Relaxed structures from a DFT study of the step SiCl2(g) + Cl* → SiCl3* (at a surface Si atom) on Cl-covered Si(110)

They can include metastable forms, forms that only their symmetry keeps from distorting, and reference structures, such as a clean host or a free molecule. Many lattices were held, and may come from another functional. Learned potentials proposed many of the starting structures, and made any amorphous part.

A slab (14 Cl, 12 H and 61 Si atoms), relaxed in r2SCAN+rVV10 with the first 24 atoms held:
87
Lattice="11.5311 0 0 0 10.8716 0 0 0 23" pbc="T T F"
H 0 0.499 4.75
H 3.844 0.499 4.75
H 7.687 0.499 4.75
H 1.922 3.578 4.75
H 5.766 3.578 4.75
H 9.609 3.578 4.75
H 0 5.934 4.75
H 3.844 5.934 4.75
H 7.687 5.934 4.75
H 1.922 9.014 4.75
H 5.766 9.014 4.75
H 9.609 9.014 4.75
Si 0 1.359 5.967
Si 3.844 1.359 5.967
Si 7.687 1.359 5.967
Si 1.922 2.718 5.967
Si 5.766 2.718 5.967
Si 9.609 2.718 5.967
Si 0 6.795 5.967
Si 3.844 6.795 5.967
Si 7.687 6.795 5.967
Si 1.922 8.154 5.967
Si 5.766 8.154 5.967
Si 9.609 8.154 5.967
Si 1.919 4.079 7.89
Si 5.766 4.069 7.914
Si 9.612 4.079 7.89
Si 0 5.446 7.878
Si 3.848 5.425 7.852
Si 7.684 5.426 7.853
Si 1.927 9.503 7.9
Si 5.766 9.506 7.896
Si 9.604 9.503 7.9
Si 0 10.854 7.853
Si 3.847 10.864 7.86
Si 7.684 10.864 7.861
Si 0 1.354 9.738
Si 3.857 6.786 9.746
Si 7.674 6.786 9.747
Si 3.854 1.366 9.751
Si 7.677 1.366 9.752
Si 1.921 2.702 9.809
Si 9.61 2.702 9.809
Si 0 6.815 9.79
Si 1.944 8.15 9.847
Si 5.766 8.154 9.838
Si 9.587 8.15 9.847
Si 5.766 2.721 9.876
Si 3.855 5.376 11.599
Si 7.675 5.375 11.6
Si 0 10.801 11.58
Si 3.882 0.04 11.659
Si 7.65 0.04 11.66
Si 1.92 4.064 11.74
Si 9.611 4.064 11.739
Si 0 5.4 11.651
Si 1.962 9.548 11.771
Si 5.766 9.521 11.788
Si 9.569 9.547 11.772
Si 5.765 4.038 11.883
Si 0 1.289 13.418
Si 3.824 6.771 13.425
Si 7.706 6.769 13.428
Si 3.91 1.413 13.549
Si 0 6.8 13.496
Si 7.622 1.414 13.552
Si 1.905 2.6 13.594
Si 9.626 2.6 13.593
Si 5.765 8.025 13.648
Si 1.928 8.087 13.63
Si 9.603 8.085 13.631
Si 5.765 2.791 13.996
Cl 3.725 5.493 15.034
Cl 7.801 5.493 15.039
Cl 3.83 10.859 15.023
Cl 7.7 10.863 15.029
Cl -0.001 0.124 15.106
Cl 0.003 5.762 15.253
Cl 1.708 3.142 15.563
Cl 9.829 3.146 15.561
Cl 5.766 8.413 15.677
Cl 1.942 8.503 15.652
Cl 9.589 8.502 15.652
Si 5.764 3.147 16.534
Cl 4.171 2.201 17.375
Cl 7.367 2.221 17.376
Cl 5.753 4.995 17.4

A slab (14 Cl, 12 H and 61 Si atoms), relaxed in rev-vdW-DF2 with the first 24 atoms held:
87
Lattice="11.5311 0 0 0 10.8716 0 0 0 23" pbc="T T F"
H 0 0.499 4.75
H 3.844 0.499 4.75
H 7.687 0.499 4.75
H 1.922 3.578 4.75
H 5.766 3.578 4.75
H 9.609 3.578 4.75
H 0 5.934 4.75
H 3.844 5.934 4.75
H 7.687 5.934 4.75
H 1.922 9.014 4.75
H 5.766 9.014 4.75
H 9.609 9.014 4.75
Si 0 1.359 5.967
Si 3.844 1.359 5.967
Si 7.687 1.359 5.967
Si 1.922 2.718 5.967
Si 5.766 2.718 5.967
Si 9.609 2.718 5.967
Si 0 6.795 5.967
Si 3.844 6.795 5.967
Si 7.687 6.795 5.967
Si 1.922 8.154 5.967
Si 5.766 8.154 5.967
Si 9.609 8.154 5.967
Si 1.918 4.076 7.905
Si 5.766 4.066 7.927
Si 9.613 4.076 7.905
Si 3.847 5.429 7.864
Si 7.684 5.429 7.864
Si 0 5.452 7.895
Si 1.927 9.499 7.915
Si 5.766 9.504 7.91
Si 9.604 9.499 7.915
Si 0 10.856 7.865
Si 3.846 10.867 7.872
Si 7.685 10.867 7.872
Si 0 1.351 9.762
Si 3.854 1.367 9.771
Si 7.677 1.366 9.772
Si 1.92 2.706 9.838
Si 9.611 2.706 9.838
Si 0 6.818 9.819
Si 3.858 6.787 9.767
Si 7.673 6.786 9.767
Si 5.765 2.725 9.904
Si 1.946 8.156 9.878
Si 5.766 8.159 9.867
Si 9.585 8.156 9.878
Si 3.856 5.379 11.629
Si 7.675 5.378 11.629
Si 0 10.798 11.611
Si 3.885 0.047 11.692
Si 7.646 0.047 11.693
Si 0 5.408 11.693
Si 1.919 4.063 11.783
Si 9.612 4.063 11.782
Si 1.967 9.547 11.818
Si 5.766 9.518 11.832
Si 9.564 9.546 11.819
Si 5.765 4.036 11.924
Si 0 1.281 13.462
Si 3.827 6.768 13.471
Si 7.703 6.766 13.472
Si 3.917 1.419 13.594
Si 7.613 1.42 13.594
Si 9.626 2.598 13.65
Si 0 6.803 13.555
Si 1.905 2.598 13.65
Si 5.766 8.028 13.712
Si 1.932 8.089 13.698
Si 9.599 8.088 13.699
Si 5.765 2.807 14.059
Cl -0.001 0.076 15.143
Cl 3.744 5.438 15.065
Cl 7.785 5.438 15.067
Cl 3.848 10.827 15.056
Cl 7.683 10.828 15.057
Cl 0 5.743 15.318
Cl 1.701 3.127 15.64
Cl 9.83 3.128 15.639
Cl 1.959 8.484 15.743
Cl 9.571 8.484 15.744
Cl 5.766 8.39 15.765
Si 5.764 3.125 16.61
Cl 4.157 2.167 17.45
Cl 7.373 2.171 17.451
Cl 5.762 4.984 17.492

A slab (14 Cl, 12 H and 61 Si atoms), relaxed in PBEsol with the first 24 atoms held:
87
Lattice="11.5311 0 0 0 10.8716 0 0 0 23" pbc="T T F"
H 0 0.499 4.75
H 3.844 0.499 4.75
H 7.687 0.499 4.75
H 1.922 3.578 4.75
H 5.766 3.578 4.75
H 9.609 3.578 4.75
H 0 5.934 4.75
H 3.844 5.934 4.75
H 7.687 5.934 4.75
H 1.922 9.014 4.75
H 5.766 9.014 4.75
H 9.609 9.014 4.75
Si 0 1.359 5.967
Si 3.844 1.359 5.967
Si 7.687 1.359 5.967
Si 1.922 2.718 5.967
Si 5.766 2.718 5.967
Si 9.609 2.718 5.967
Si 0 6.795 5.967
Si 3.844 6.795 5.967
Si 7.687 6.795 5.967
Si 1.922 8.154 5.967
Si 5.766 8.154 5.967
Si 9.609 8.154 5.967
Si 1.918 4.078 7.891
Si 5.766 4.067 7.915
Si 9.613 4.078 7.891
Si 0 5.448 7.88
Si 3.848 5.424 7.85
Si 7.683 5.424 7.851
Si 1.927 9.501 7.902
Si 5.766 9.505 7.896
Si 9.604 9.501 7.902
Si 0 10.852 7.852
Si 3.847 10.862 7.859
Si 7.684 10.863 7.859
Si 0 1.354 9.737
Si 3.854 1.368 9.746
Si 7.676 1.368 9.747
Si 3.858 6.788 9.742
Si 7.673 6.788 9.742
Si 1.921 2.702 9.81
Si 9.609 2.702 9.809
Si 0 6.819 9.792
Si 5.766 8.156 9.84
Si 5.765 2.723 9.879
Si 1.946 8.152 9.851
Si 9.585 8.152 9.851
Si 3.858 5.372 11.591
Si 7.673 5.371 11.592
Si 0 10.796 11.576
Si 3.884 0.045 11.657
Si 7.647 0.045 11.659
Si 1.921 4.063 11.74
Si 9.61 4.063 11.739
Si 0 5.4 11.651
Si 1.967 9.549 11.775
Si 5.766 9.521 11.789
Si 9.564 9.548 11.776
Si 5.765 4.032 11.888
Si 0 1.286 13.42
Si 3.826 6.765 13.423
Si 7.703 6.764 13.425
Si 0 6.8 13.502
Si 3.916 1.417 13.552
Si 7.614 1.418 13.554
Si 1.907 2.6 13.596
Si 9.624 2.6 13.594
Si 5.765 8.027 13.647
Si 1.931 8.086 13.634
Si 9.6 8.084 13.635
Si 5.765 2.805 14.004
Cl 3.746 5.461 15.023
Cl 7.781 5.461 15.027
Cl 3.832 10.836 15.01
Cl 7.697 10.841 15.016
Cl 11.529 0.111 15.109
Cl 0.002 5.768 15.271
Cl 1.702 3.156 15.567
Cl 9.835 3.16 15.563
Cl 5.765 8.421 15.679
Cl 1.945 8.508 15.659
Cl 9.585 8.508 15.659
Si 5.766 3.149 16.523
Cl 4.166 2.191 17.353
Cl 7.376 2.209 17.353
Cl 5.757 4.993 17.41
